Relaxed structures from a DFT study of the coincidence interface of Mo(110) with N-terminated WC-type TaN(0001)

They can include metastable forms and reference structures, such as a clean host or a free molecule. Learned potentials proposed many of the starting structures, and made any amorphous part.

A slab (Mo58N56Ta42), relaxed in r2SCAN with the first 28 atoms held:
156
Lattice="0 7.7175 0 -13.6428 0 0 0 0 29.8575" pbc="T T F"
Ta -4.548 0 22.417
Ta -7.471 0.551 22.417
Ta -10.395 1.103 22.417
Ta -13.318 1.654 22.417
Ta -2.599 2.205 22.417
Ta -5.522 2.756 22.417
Ta -8.446 3.308 22.417
Ta -11.369 3.859 22.417
Ta -0.65 4.41 22.417
Ta -3.573 4.961 22.417
Ta -6.497 5.513 22.417
Ta -9.42 6.064 22.417
Ta -12.343 6.615 22.417
Ta -1.624 7.166 22.417
N -9.095 0 23.859
N -12.019 0.551 23.859
N -1.299 1.103 23.859
N -4.223 1.654 23.859
N -7.146 2.205 23.859
N -10.07 2.756 23.859
N -12.993 3.308 23.859
N -2.274 3.859 23.859
N -5.197 4.41 23.859
N -8.121 4.961 23.859
N -11.044 5.513 23.859
N -0.325 6.064 23.859
N -3.248 6.615 23.859
N -6.172 7.166 23.859
Mo -12.663 1.44 7.313
Mo -9.955 1.454 7.286
Mo -7.217 1.477 7.276
Mo -4.494 1.482 7.285
Mo -1.755 1.46 7.309
Mo -13.58 4.019 7.305
Mo -10.854 4.018 7.292
Mo -8.132 4.024 7.27
Mo -5.404 4.042 7.275
Mo -2.669 4.044 7.296
Mo -11.78 6.587 7.282
Mo -9.056 6.622 7.277
Mo -6.316 6.616 7.27
Mo -3.583 6.621 7.291
Mo -0.846 6.603 7.303
Mo -13.582 0.145 9.436
Mo -10.85 0.16 9.428
Mo -8.137 0.18 9.376
Mo -5.412 0.196 9.392
Mo -2.668 0.187 9.411
Mo -11.771 2.704 9.428
Mo -9.044 2.736 9.412
Mo -0.851 2.732 9.431
Mo -6.322 2.765 9.389
Mo -3.578 2.764 9.397
Mo -12.686 5.29 9.411
Mo -9.962 5.294 9.379
Mo -7.22 5.327 9.359
Mo -4.487 5.342 9.389
Mo -1.76 5.318 9.42
Mo -4.497 1.569 11.612
Mo -10.87 3.915 11.627
Mo -5.388 4.143 11.609
Mo -9.034 6.561 11.59
Mo -6.313 6.702 11.622
Mo -3.604 6.701 11.628
Mo -12.679 1.366 11.678
Mo -9.929 1.369 11.708
Mo -7.209 1.513 11.702
Mo -1.794 1.495 11.667
Mo -13.607 3.977 11.678
Mo -8.093 4.061 11.667
Mo -2.703 4.104 11.651
Mo -11.77 6.487 11.658
Mo -0.882 6.595 11.675
Mo -10.767 7.476 13.822
Mo -0.046 0.069 13.883
Mo -2.946 0.452 13.879
Mo -5.865 0.979 13.912
Mo -11.747 2.393 13.912
Mo -0.996 2.773 13.884
Mo -3.908 3.178 13.88
Mo -6.861 3.758 13.923
Mo -12.708 5.143 13.867
Mo -1.974 5.46 13.887
Mo -4.891 5.914 13.884
Mo -7.918 6.614 13.917
Mo -9.885 4.412 13.951
N -12.055 0.641 15.248
N -8.09 4.938 15.238
N -11.059 5.576 15.236
N -1.317 1.11 15.256
N -4.195 1.571 15.266
N -7.064 2.159 15.285
N -10.111 2.822 15.272
N -13.043 3.386 15.263
N -2.287 3.828 15.26
N -5.166 4.322 15.265
N -0.345 6.107 15.259
N -3.245 6.554 15.258
N -6.133 7.074 15.257
N -9.113 7.682 15.259
Ta -7.475 0.527 16.576
Ta -10.38 1.128 16.572
Ta -13.335 1.683 16.629
Ta -2.608 2.184 16.639
Ta -5.517 2.71 16.636
Ta -8.435 3.277 16.575
Ta -11.382 3.893 16.617
Ta -0.67 4.427 16.636
Ta -3.579 4.929 16.638
Ta -6.491 5.469 16.628
Ta -9.418 6.064 16.61
Ta -12.35 6.654 16.617
Ta -1.638 7.164 16.633
Ta -4.552 7.673 16.636
N -10.066 2.759 18.043
N -9.097 7.717 18.04
N -12.021 0.568 18.05
N -1.303 1.101 18.07
N -4.223 1.626 18.076
N -7.151 2.183 18.052
N -13.005 3.318 18.066
N -2.278 3.849 18.074
N -5.199 4.387 18.074
N -8.119 4.942 18.052
N -11.049 5.529 18.056
N -0.328 6.073 18.065
N -3.251 6.597 18.072
N -6.178 7.143 18.06
Ta -7.477 0.537 19.489
Ta -10.397 1.101 19.484
Ta -13.321 1.654 19.501
Ta -2.604 2.193 19.508
Ta -5.529 2.737 19.504
Ta -8.45 3.296 19.487
Ta -11.371 3.86 19.495
Ta -0.654 4.408 19.505
Ta -3.579 4.946 19.508
Ta -6.503 5.495 19.499
Ta -9.423 6.058 19.49
Ta -12.345 6.618 19.496
Ta -1.628 7.16 19.505
Ta -4.555 7.7 19.505
N -12.017 0.553 20.891
N -1.299 1.1 20.898
N -4.226 1.644 20.899
N -7.154 2.195 20.891
N -10.072 2.754 20.888
N -12.992 3.309 20.895
N -2.275 3.853 20.899
N -5.202 4.399 20.898
N -8.127 4.953 20.891
N -11.045 5.513 20.891
N -0.324 6.064 20.896
N -3.25 6.607 20.899
N -6.178 7.156 20.894
N -9.1 7.714 20.888

A slab (Mo60N56Ta42), relaxed in r2SCAN with the first 28 atoms held:
158
Lattice="0 7.7175 0 -13.6428 0 0 0 0 29.8575" pbc="T T F"
Ta -4.548 0 22.417
Ta -7.471 0.551 22.417
Ta -10.395 1.103 22.417
Ta -13.318 1.654 22.417
Ta -2.599 2.205 22.417
Ta -5.522 2.756 22.417
Ta -8.446 3.308 22.417
Ta -11.369 3.859 22.417
Ta -0.65 4.41 22.417
Ta -3.573 4.961 22.417
Ta -6.497 5.513 22.417
Ta -9.42 6.064 22.417
Ta -12.343 6.615 22.417
Ta -1.624 7.166 22.417
N -9.095 0 23.859
N -12.019 0.551 23.859
N -1.299 1.103 23.859
N -4.223 1.654 23.859
N -7.146 2.205 23.859
N -10.07 2.756 23.859
N -12.993 3.308 23.859
N -2.274 3.859 23.859
N -5.197 4.41 23.859
N -8.121 4.961 23.859
N -11.044 5.513 23.859
N -0.325 6.064 23.859
N -3.248 6.615 23.859
N -6.172 7.166 23.859
Mo -12.08 1.38 7.078
Mo -9.376 1.389 7.116
Mo -3.939 1.392 7.128
Mo -1.199 1.379 7.092
Mo -12.999 3.952 7.071
Mo -10.276 3.957 7.1
Mo -4.852 3.971 7.144
Mo -2.12 3.955 7.097
Mo -11.176 6.528 7.085
Mo -8.48 6.54 7.144
Mo -3.035 6.535 7.111
Mo -0.275 6.523 7.084
Mo -6.659 1.399 7.158
Mo -7.575 3.97 7.157
Mo -5.752 6.545 7.152
Mo -12.997 0.092 9.196
Mo -10.271 0.133 9.247
Mo -2.104 0.088 9.212
Mo -11.18 2.689 9.217
Mo -3.019 2.666 9.225
Mo -0.271 2.659 9.177
Mo -12.088 5.245 9.209
Mo -1.192 5.232 9.18
Mo -3.932 5.251 9.244
Mo -4.838 0.11 9.268
Mo -7.556 0.151 9.283
Mo -8.464 2.732 9.279
Mo -5.741 2.694 9.277
Mo -9.37 5.299 9.268
Mo -6.652 5.284 9.291
Mo -1.204 1.292 11.427
Mo -12.112 1.407 11.421
Mo -13.022 3.938 11.399
Mo -2.108 3.858 11.406
Mo -0.286 6.47 11.413
Mo -3.891 1.333 11.515
Mo -6.624 1.441 11.548
Mo -9.357 1.461 11.522
Mo -4.81 3.948 11.523
Mo -10.291 4.028 11.528
Mo -7.532 4.033 11.537
Mo -2.988 6.449 11.479
Mo -11.217 6.574 11.503
Mo -8.449 6.607 11.544
Mo -5.709 6.557 11.54
Mo -12.888 0.147 13.641
Mo -10.238 0.283 13.65
Mo -0.188 2.525 13.625
Mo -11.166 2.783 13.637
Mo -1.18 4.898 13.581
Mo -12.157 5.296 13.689
Mo -9.4 5.435 13.688
Mo -1.899 7.444 13.712
Mo -4.651 0.001 13.786
Mo -7.475 0.324 13.799
Mo -2.825 2.383 13.752
Mo -5.594 2.675 13.789
Mo -8.437 2.961 13.794
Mo -3.777 5.052 13.773
Mo -6.546 5.376 13.796
N -1.43 1.217 15.207
N -4.288 1.664 15.215
N -7.13 2.113 15.24
N -2.402 3.961 15.216
N -5.248 4.381 15.224
N -0.386 6.141 15.151
N -3.344 6.677 15.223
N -6.186 7.106 15.231
N -11.907 0.524 15.348
N -12.911 3.296 15.276
N -8.086 4.858 15.253
N -10.95 5.501 15.334
N -9.028 7.675 15.329
N -9.99 2.726 15.355
Ta -0.664 4.436 16.542
Ta -4.577 0.005 16.638
Ta -10.351 1.07 16.63
Ta -13.312 1.65 16.56
Ta -2.642 2.251 16.612
Ta -5.541 2.738 16.641
Ta -11.337 3.841 16.6
Ta -3.617 4.991 16.628
Ta -6.507 5.474 16.644
Ta -9.384 6.022 16.63
Ta -12.329 6.603 16.575
Ta -1.657 7.211 16.581
Ta -7.461 0.502 16.651
Ta -8.422 3.256 16.653
N -12.025 0.537 18.046
N -1.31 1.118 18.027
N -13 3.304 18.022
N -2.28 3.879 18.036
N -0.337 6.067 18.01
N -4.228 1.655 18.065
N -7.14 2.175 18.087
N -10.066 2.734 18.076
N -5.202 4.398 18.073
N -8.114 4.93 18.082
N -11.045 5.497 18.057
N -3.254 6.628 18.052
N -6.17 7.142 18.083
N -9.085 7.686 18.083
Ta -7.473 0.531 19.521
Ta -10.402 1.085 19.505
Ta -13.325 1.649 19.477
Ta -2.599 2.207 19.495
Ta -5.522 2.746 19.516
Ta -8.45 3.287 19.519
Ta -11.378 3.846 19.492
Ta -0.654 4.409 19.471
Ta -3.572 4.961 19.504
Ta -6.498 5.497 19.518
Ta -9.426 6.044 19.509
Ta -12.352 6.605 19.481
Ta -1.626 7.168 19.482
Ta -4.547 7.712 19.512
N -12.029 0.545 20.887
N -1.299 1.103 20.885
N -4.217 1.652 20.899
N -7.145 2.195 20.905
N -10.078 2.747 20.898
N -13.001 3.304 20.882
N -2.268 3.861 20.888
N -5.193 4.405 20.902
N -8.123 4.951 20.903
N -11.054 5.504 20.892
N -0.329 6.061 20.881
N -3.242 6.615 20.894
N -6.168 7.158 20.904
N -9.101 7.706 20.902

A slab (Mo59N56Ta42), relaxed in r2SCAN with the first 28 atoms held:
157
Lattice="0 7.7175 0 -13.6428 0 0 0 0 29.8575" pbc="T T F"
Ta -4.548 0 22.417
Ta -7.471 0.551 22.417
Ta -10.395 1.103 22.417
Ta -13.318 1.654 22.417
Ta -2.599 2.205 22.417
Ta -5.522 2.756 22.417
Ta -8.446 3.308 22.417
Ta -11.369 3.859 22.417
Ta -0.65 4.41 22.417
Ta -3.573 4.961 22.417
Ta -6.497 5.513 22.417
Ta -9.42 6.064 22.417
Ta -12.343 6.615 22.417
Ta -1.624 7.166 22.417
N -9.095 0 23.859
N -12.019 0.551 23.859
N -1.299 1.103 23.859
N -4.223 1.654 23.859
N -7.146 2.205 23.859
N -10.07 2.756 23.859
N -12.993 3.308 23.859
N -2.274 3.859 23.859
N -5.197 4.41 23.859
N -8.121 4.961 23.859
N -11.044 5.513 23.859
N -0.325 6.064 23.859
N -3.248 6.615 23.859
N -6.172 7.166 23.859
Mo -6.95 2.544 7.138
Mo -4.211 2.551 7.127
Mo -1.471 2.567 7.144
Mo -5.126 5.12 7.126
Mo -2.381 5.133 7.133
Mo -6.04 7.692 7.127
Mo -3.296 7.701 7.127
Mo -12.399 2.565 7.18
Mo -9.674 2.553 7.179
Mo -13.305 5.138 7.166
Mo -10.583 5.132 7.188
Mo -7.856 5.113 7.154
Mo -11.492 7.709 7.189
Mo -8.764 7.69 7.167
Mo -0.566 7.714 7.154
Mo -5.122 1.259 9.222
Mo -2.378 1.284 9.248
Mo -6.028 3.829 9.244
Mo -3.296 3.845 9.234
Mo -4.209 6.409 9.218
Mo -13.299 1.309 9.3
Mo -10.581 1.276 9.313
Mo -7.856 1.253 9.267
Mo -8.765 3.828 9.283
Mo -11.488 3.863 9.319
Mo -0.557 3.878 9.276
Mo -12.393 6.448 9.315
Mo -9.673 6.409 9.299
Mo -6.94 6.398 9.257
Mo -1.461 6.441 9.256
Mo -3.305 0.016 11.447
Mo -0.573 0.114 11.537
Mo -9.638 2.49 11.542
Mo -6.943 2.453 11.483
Mo -4.229 2.524 11.494
Mo -1.48 2.686 11.5
Mo -7.842 5.026 11.495
Mo -5.135 5.058 11.511
Mo -2.382 5.222 11.451
Mo -8.737 7.61 11.517
Mo -6.04 7.608 11.484
Mo -11.462 0.003 11.567
Mo -12.379 2.622 11.567
Mo -10.547 5.101 11.56
Mo -13.297 5.236 11.556
Mo -4.512 0.048 13.789
Mo -7.47 0.683 13.781
Mo -10.383 1.13 13.785
Mo -13.279 1.48 13.774
Mo -2.545 2.043 13.794
Mo -5.512 2.852 13.797
Mo -8.44 3.427 13.779
Mo -11.347 3.823 13.785
Mo -0.606 4.19 13.77
Mo -3.51 4.909 13.788
Mo -6.497 5.632 13.79
Mo -9.413 6.146 13.781
Mo -12.31 6.509 13.78
Mo -1.586 6.946 13.784
N -9.087 0.052 15.201
N -12 0.504 15.205
N -1.287 1.005 15.178
N -4.258 1.67 15.203
N -7.161 2.28 15.204
N -10.057 2.779 15.204
N -12.973 3.233 15.199
N -2.277 3.779 15.169
N -5.232 4.457 15.211
N -8.123 5.031 15.202
N -11.028 5.5 15.206
N -0.307 5.973 15.188
N -3.273 6.584 15.184
N -6.197 7.234 15.208
Ta -4.56 0.003 16.615
Ta -7.478 0.583 16.617
Ta -10.396 1.104 16.616
Ta -13.32 1.608 16.612
Ta -2.607 2.167 16.612
Ta -5.535 2.776 16.619
Ta -8.451 3.335 16.616
Ta -11.37 3.843 16.616
Ta -0.654 4.357 16.609
Ta -3.584 4.943 16.612
Ta -6.507 5.542 16.619
Ta -9.423 6.081 16.616
Ta -12.344 6.583 16.615
Ta -1.632 7.115 16.611
N -12.02 0.532 18.049
N -1.303 1.072 18.041
N -12.995 3.281 18.045
N -2.278 3.834 18.042
N -0.328 6.033 18.042
N -3.254 6.599 18.046
N -9.098 0.008 18.054
N -4.227 1.648 18.051
N -7.151 2.22 18.056
N -10.072 2.756 18.053
N -5.201 4.415 18.054
N -8.125 4.975 18.055
N -11.045 5.502 18.051
N -6.176 7.179 18.056
Ta -7.476 0.554 19.503
Ta -10.4 1.097 19.502
Ta -13.323 1.635 19.499
Ta -2.603 2.189 19.499
Ta -5.526 2.755 19.503
Ta -8.451 3.309 19.503
Ta -11.374 3.848 19.501
Ta -0.655 4.39 19.498
Ta -3.577 4.95 19.5
Ta -6.501 5.514 19.503
Ta -9.425 6.063 19.502
Ta -12.349 6.6 19.5
Ta -1.629 7.147 19.498
Ta -4.552 7.711 19.501
N -9.098 0 20.895
N -12.021 0.543 20.893
N -1.302 1.091 20.891
N -4.225 1.65 20.893
N -7.149 2.207 20.896
N -10.072 2.754 20.894
N -12.996 3.297 20.892
N -2.276 3.849 20.891
N -5.199 4.409 20.895
N -8.124 4.963 20.895
N -11.047 5.507 20.894
N -0.328 6.052 20.891
N -3.25 6.608 20.892
N -6.174 7.167 20.895

A periodic cell (Mo89N56Ta42), relaxed in r2SCAN with the first 43 atoms held:
187
Lattice="0 7.7175 0 -13.6428 0 0 0.6107 1.8029 22.695" pbc="T T T"
Mo -3.164 0.136 0.662
Mo -6.011 0.384 0.675
Mo -1.346 2.523 0.678
Mo -4.11 2.831 0.657
Mo -13.115 4.921 0.747
Mo -2.224 5.18 0.666
Mo -5.046 5.491 0.655
Mo -0.4 7.574 0.704
Mo -8.74 0.226 0.823
Mo -9.729 2.736 0.764
Mo -6.962 2.873 0.781
Mo -10.471 5.317 0.827
Mo -7.814 5.436 0.809
Mo -11.408 7.708 0.842
Mo -12.393 2.376 0.889
Ta -2.503 2.002 20.504
Ta -5.38 2.526 20.499
Ta -0.578 4.255 20.522
Ta -3.467 4.739 20.501
Ta -6.343 5.292 20.522
Ta -1.54 6.986 20.509
Ta -4.42 7.487 20.494
Ta -7.311 8.058 20.526
Ta 0.396 9.234 20.54
Ta -8.296 3.111 20.558
Ta -11.268 3.704 20.616
Ta -9.288 5.873 20.584
Ta -12.262 6.476 20.575
Ta -10.272 8.638 20.599
N -6.949 1.995 21.796
N -7.91 4.77 21.819
N -5.987 6.945 21.813
N -8.869 7.51 21.812
N -9.873 2.564 21.88
N -13.005 3.225 21.929
N -2.207 3.645 21.913
N -5.044 4.138 21.88
N -0.304 5.942 21.92
N -3.147 6.372 21.905
N -12.034 8.201 21.936
N -1.248 8.647 21.925
N -4.089 9.099 21.895
N -10.993 5.406 21.996
Mo -2.373 1.399 2.929
Mo -7.855 1.48 2.921
Mo -5.092 1.481 2.905
Mo -3.272 4.007 2.909
Mo -6.008 4.057 2.902
Mo -1.46 6.505 2.939
Mo -6.919 6.629 2.925
Mo -4.185 6.609 2.898
Mo -11.498 3.926 3.044
Mo -0.557 3.907 2.977
Mo -8.781 4.025 2.951
Mo -12.418 6.47 3.033
Mo -9.678 6.576 3.034
Mo -13.321 1.314 3.055
Mo -10.59 1.392 3.061
Mo -9.655 2.691 5.236
Mo -6.932 2.745 5.175
Mo -4.208 2.75 5.154
Mo -1.49 2.724 5.214
Mo -13.311 5.27 5.244
Mo -7.836 5.296 5.192
Mo -5.112 5.325 5.162
Mo -2.396 5.303 5.186
Mo -8.746 7.852 5.224
Mo -6.024 7.899 5.164
Mo -3.299 7.884 5.169
Mo -0.579 7.853 5.232
Mo -12.404 2.692 5.273
Mo -10.567 5.259 5.253
Mo -11.482 7.831 5.274
Mo -7.833 1.402 7.428
Mo -5.119 1.432 7.378
Mo -2.391 1.457 7.407
Mo -8.745 3.968 7.442
Mo -6.025 3.991 7.373
Mo -3.294 4.027 7.4
Mo -9.659 6.539 7.449
Mo -6.928 6.555 7.399
Mo -4.208 6.589 7.393
Mo -1.488 6.602 7.436
Mo -13.315 1.437 7.476
Mo -10.575 1.399 7.463
Mo -11.489 3.981 7.471
Mo -0.583 4.024 7.462
Mo -12.404 6.566 7.476
Mo -4.188 2.781 9.582
Mo -7.853 5.18 9.639
Mo -5.115 5.286 9.605
Mo -8.761 7.749 9.644
Mo -3.288 7.974 9.629
Mo -9.659 2.607 9.662
Mo -6.94 2.623 9.666
Mo -12.364 2.688 9.721
Mo -1.472 2.822 9.704
Mo -10.553 5.193 9.688
Mo -13.282 5.309 9.723
Mo -2.388 5.411 9.678
Mo -11.455 7.792 9.709
Mo -6.034 7.8 9.654
Mo -0.556 7.928 9.718
Mo -10.271 1.034 11.946
Mo -13.171 1.425 11.941
Mo -2.434 1.789 11.912
Mo -5.34 2.546 11.93
Mo -8.338 3.245 11.948
Mo -11.243 3.75 11.949
Mo -0.49 4.107 11.929
Mo -3.409 4.562 11.931
Mo -6.351 5.384 11.94
Mo -9.306 6.013 11.945
Mo -12.209 6.45 11.948
Mo -1.459 6.797 11.919
Mo -4.364 7.382 11.935
Mo -7.351 8.18 11.951
N -4.11 1.395 13.312
N -2.132 3.584 13.337
N -5.107 4.203 13.337
N -3.113 6.332 13.323
N -7.066 2.069 13.369
N -9.955 2.639 13.374
N -12.855 3.109 13.372
N -8.032 4.845 13.373
N -10.918 5.378 13.374
N -0.183 5.832 13.365
N -6.092 7.002 13.356
N -8.994 7.607 13.374
N -11.885 8.105 13.373
N -1.156 8.562 13.351
Ta -2.483 1.968 14.745
Ta -5.416 2.555 14.749
Ta -3.46 4.726 14.746
Ta -4.437 7.496 14.746
Ta -13.197 1.455 14.773
Ta -8.339 3.153 14.778
Ta -11.253 3.692 14.786
Ta -0.528 4.194 14.764
Ta -6.393 5.332 14.76
Ta -9.311 5.911 14.784
Ta -12.224 6.434 14.781
Ta -1.503 6.937 14.754
Ta -7.367 8.105 14.77
Ta -10.283 8.664 14.786
N -4.108 1.442 16.182
N -7.036 2.023 16.211
N -9.96 2.587 16.238
N -12.871 3.118 16.223
N -2.155 3.644 16.188
N -5.085 4.206 16.19
N -8.012 4.787 16.224
N -10.93 5.338 16.238
N -0.203 5.864 16.21
N -3.131 6.398 16.183
N -6.06 6.973 16.2
N -8.987 7.547 16.231
N -11.901 8.088 16.231
N -1.179 8.612 16.197
Ta -2.483 1.999 17.625
Ta -5.408 2.55 17.627
Ta -0.534 4.218 17.647
Ta -3.458 4.751 17.623
Ta -6.383 5.312 17.641
Ta -1.509 6.967 17.634
Ta -4.432 7.507 17.621
Ta 0.44 1.469 17.661
Ta -8.335 3.121 17.668
Ta -11.256 3.681 17.692
Ta -9.31 5.882 17.681
Ta -12.229 6.435 17.677
Ta -7.359 8.075 17.651
Ta -10.284 8.642 17.687
N -4.1 9.156 19.047
N -7.023 2.005 19.068
N -9.96 2.575 19.128
N -12.885 3.143 19.107
N -2.163 3.658 19.061
N -5.073 4.196 19.055
N -8.002 4.769 19.089
N -10.94 5.337 19.139
N -0.217 5.889 19.087
N -3.131 6.403 19.051
N -6.044 6.955 19.056
N -8.983 7.527 19.104
N -11.914 8.102 19.119
N -1.19 8.632 19.071

A periodic cell (Mo88N56Ta42), relaxed in r2SCAN with the first 43 atoms held:
186
Lattice="0 7.7175 0 -13.6428 0 0 0.6107 1.8029 22.695" pbc="T T T"
Mo -3.164 0.136 0.662
Mo -6.011 0.384 0.675
Mo -1.346 2.523 0.678
Mo -4.11 2.831 0.657
Mo -13.115 4.921 0.747
Mo -2.224 5.18 0.666
Mo -5.046 5.491 0.655
Mo -0.4 7.574 0.704
Mo -8.74 0.226 0.823
Mo -9.729 2.736 0.764
Mo -6.962 2.873 0.781
Mo -10.471 5.317 0.827
Mo -7.814 5.436 0.809
Mo -11.408 7.708 0.842
Mo -12.393 2.376 0.889
Ta -2.503 2.002 20.504
Ta -5.38 2.526 20.499
Ta -0.578 4.255 20.522
Ta -3.467 4.739 20.501
Ta -6.343 5.292 20.522
Ta -1.54 6.986 20.509
Ta -4.42 7.487 20.494
Ta -7.311 8.058 20.526
Ta 0.396 9.234 20.54
Ta -8.296 3.111 20.558
Ta -11.268 3.704 20.616
Ta -9.288 5.873 20.584
Ta -12.262 6.476 20.575
Ta -10.272 8.638 20.599
N -6.949 1.995 21.796
N -7.91 4.77 21.819
N -5.987 6.945 21.813
N -8.869 7.51 21.812
N -9.873 2.564 21.88
N -13.005 3.225 21.929
N -2.207 3.645 21.913
N -5.044 4.138 21.88
N -0.304 5.942 21.92
N -3.147 6.372 21.905
N -12.034 8.201 21.936
N -1.248 8.647 21.925
N -4.089 9.099 21.895
N -10.993 5.406 21.996
Mo -2.372 1.388 2.934
Mo -7.851 1.467 2.927
Mo -5.088 1.468 2.916
Mo -6.005 4.043 2.913
Mo -3.272 3.998 2.912
Mo -1.456 6.491 2.945
Mo -6.916 6.615 2.933
Mo -4.184 6.597 2.907
Mo -11.494 3.914 3.05
Mo -0.555 3.893 2.985
Mo -8.778 4.013 2.956
Mo -12.416 6.459 3.038
Mo -9.673 6.563 3.04
Mo -13.318 1.301 3.062
Mo -10.587 1.38 3.065
Mo -9.645 2.668 5.247
Mo -6.922 2.718 5.187
Mo -4.198 2.716 5.174
Mo -1.487 2.701 5.218
Mo -7.825 5.273 5.209
Mo -5.106 5.299 5.179
Mo -2.395 5.281 5.195
Mo -8.734 7.826 5.239
Mo -0.581 7.835 5.244
Mo -6.016 7.871 5.179
Mo -3.294 7.853 5.186
Mo -12.4 2.67 5.278
Mo -10.562 5.236 5.26
Mo -13.31 5.251 5.254
Mo -11.477 7.809 5.281
Mo -7.814 1.362 7.446
Mo -5.111 1.384 7.391
Mo -6.017 3.956 7.391
Mo -3.296 3.99 7.415
Mo -6.907 6.511 7.434
Mo -4.204 6.555 7.431
Mo -13.312 1.406 7.486
Mo -10.566 1.368 7.471
Mo -2.4 1.402 7.456
Mo -8.735 3.935 7.451
Mo -11.48 3.951 7.48
Mo -0.575 3.98 7.459
Mo -12.398 6.537 7.487
Mo -9.647 6.508 7.457
Mo -1.492 6.566 7.457
Mo -4.173 2.683 9.59
Mo -9.639 2.565 9.673
Mo -6.912 2.568 9.662
Mo -12.357 2.656 9.728
Mo -1.465 2.775 9.719
Mo -7.86 5.131 9.657
Mo -10.54 5.159 9.702
Mo -5.128 5.188 9.688
Mo -13.265 5.274 9.729
Mo -2.356 5.356 9.655
Mo -8.745 7.711 9.65
Mo -6.01 7.748 9.732
Mo -11.447 7.76 9.717
Mo -3.316 7.88 9.742
Mo -0.564 7.893 9.727
Mo -13.175 1.416 11.946
Mo -2.459 1.784 11.893
Mo -5.335 2.634 11.937
Mo -0.501 4.086 11.934
Mo -3.376 4.707 11.94
Mo -1.453 6.802 11.932
Mo -10.278 1.038 11.951
Mo -8.338 3.278 11.955
Mo -11.247 3.747 11.953
Mo -6.377 5.447 11.955
Mo -9.324 6.024 11.958
Mo -12.219 6.445 11.951
Mo -7.374 8.209 11.956
N -2.145 3.625 13.334
N -5.12 4.276 13.334
N -1.169 8.569 13.339
N -4.114 1.541 13.36
N -7.069 2.103 13.356
N -9.964 2.647 13.377
N -12.863 3.109 13.373
N -8.049 4.862 13.381
N -10.93 5.378 13.376
N -0.178 5.834 13.371
N -3.073 6.344 13.357
N -6.166 7.021 13.392
N -9.016 7.617 13.386
N -11.896 8.104 13.378
Ta -4.446 7.537 14.622
Ta -2.498 2.004 14.733
Ta -5.412 2.594 14.74
Ta -3.457 4.775 14.739
Ta -1.516 6.946 14.747
Ta -13.208 1.462 14.775
Ta -8.346 3.169 14.78
Ta -11.261 3.697 14.79
Ta -0.532 4.203 14.767
Ta -6.41 5.369 14.761
Ta -9.327 5.922 14.792
Ta -12.233 6.439 14.786
Ta -7.377 8.119 14.769
Ta -10.294 8.673 14.792
N -4.115 1.459 16.162
N -7.042 2.042 16.214
N -9.966 2.596 16.242
N -12.877 3.124 16.226
N -2.16 3.664 16.189
N -5.09 4.231 16.195
N -8.021 4.801 16.228
N -10.939 5.343 16.244
N -0.208 5.873 16.213
N -3.14 6.426 16.167
N -6.065 6.997 16.189
N -8.997 7.558 16.237
N -11.908 8.095 16.234
N -1.186 8.626 16.199
Ta -2.489 2.01 17.617
Ta -5.411 2.564 17.62
Ta -0.54 4.227 17.647
Ta -3.463 4.767 17.616
Ta -6.385 5.327 17.637
Ta -1.516 6.978 17.628
Ta -4.436 7.523 17.591
Ta -7.361 8.087 17.647
Ta 0.433 1.476 17.661
Ta -8.337 3.131 17.669
Ta -11.261 3.687 17.695
Ta -9.314 5.889 17.684
Ta -12.235 6.441 17.68
Ta -10.288 8.648 17.69
N -3.137 6.412 19.047
N -4.103 9.159 19.043
N -7.025 2.011 19.069
N -9.962 2.579 19.13
N -12.888 3.147 19.109
N -2.167 3.663 19.061
N -5.075 4.202 19.056
N -8.004 4.774 19.092
N -10.943 5.34 19.141
N -0.221 5.894 19.089
N -6.042 6.964 19.053
N -8.985 7.532 19.106
N -11.917 8.106 19.121
N -1.194 8.638 19.072
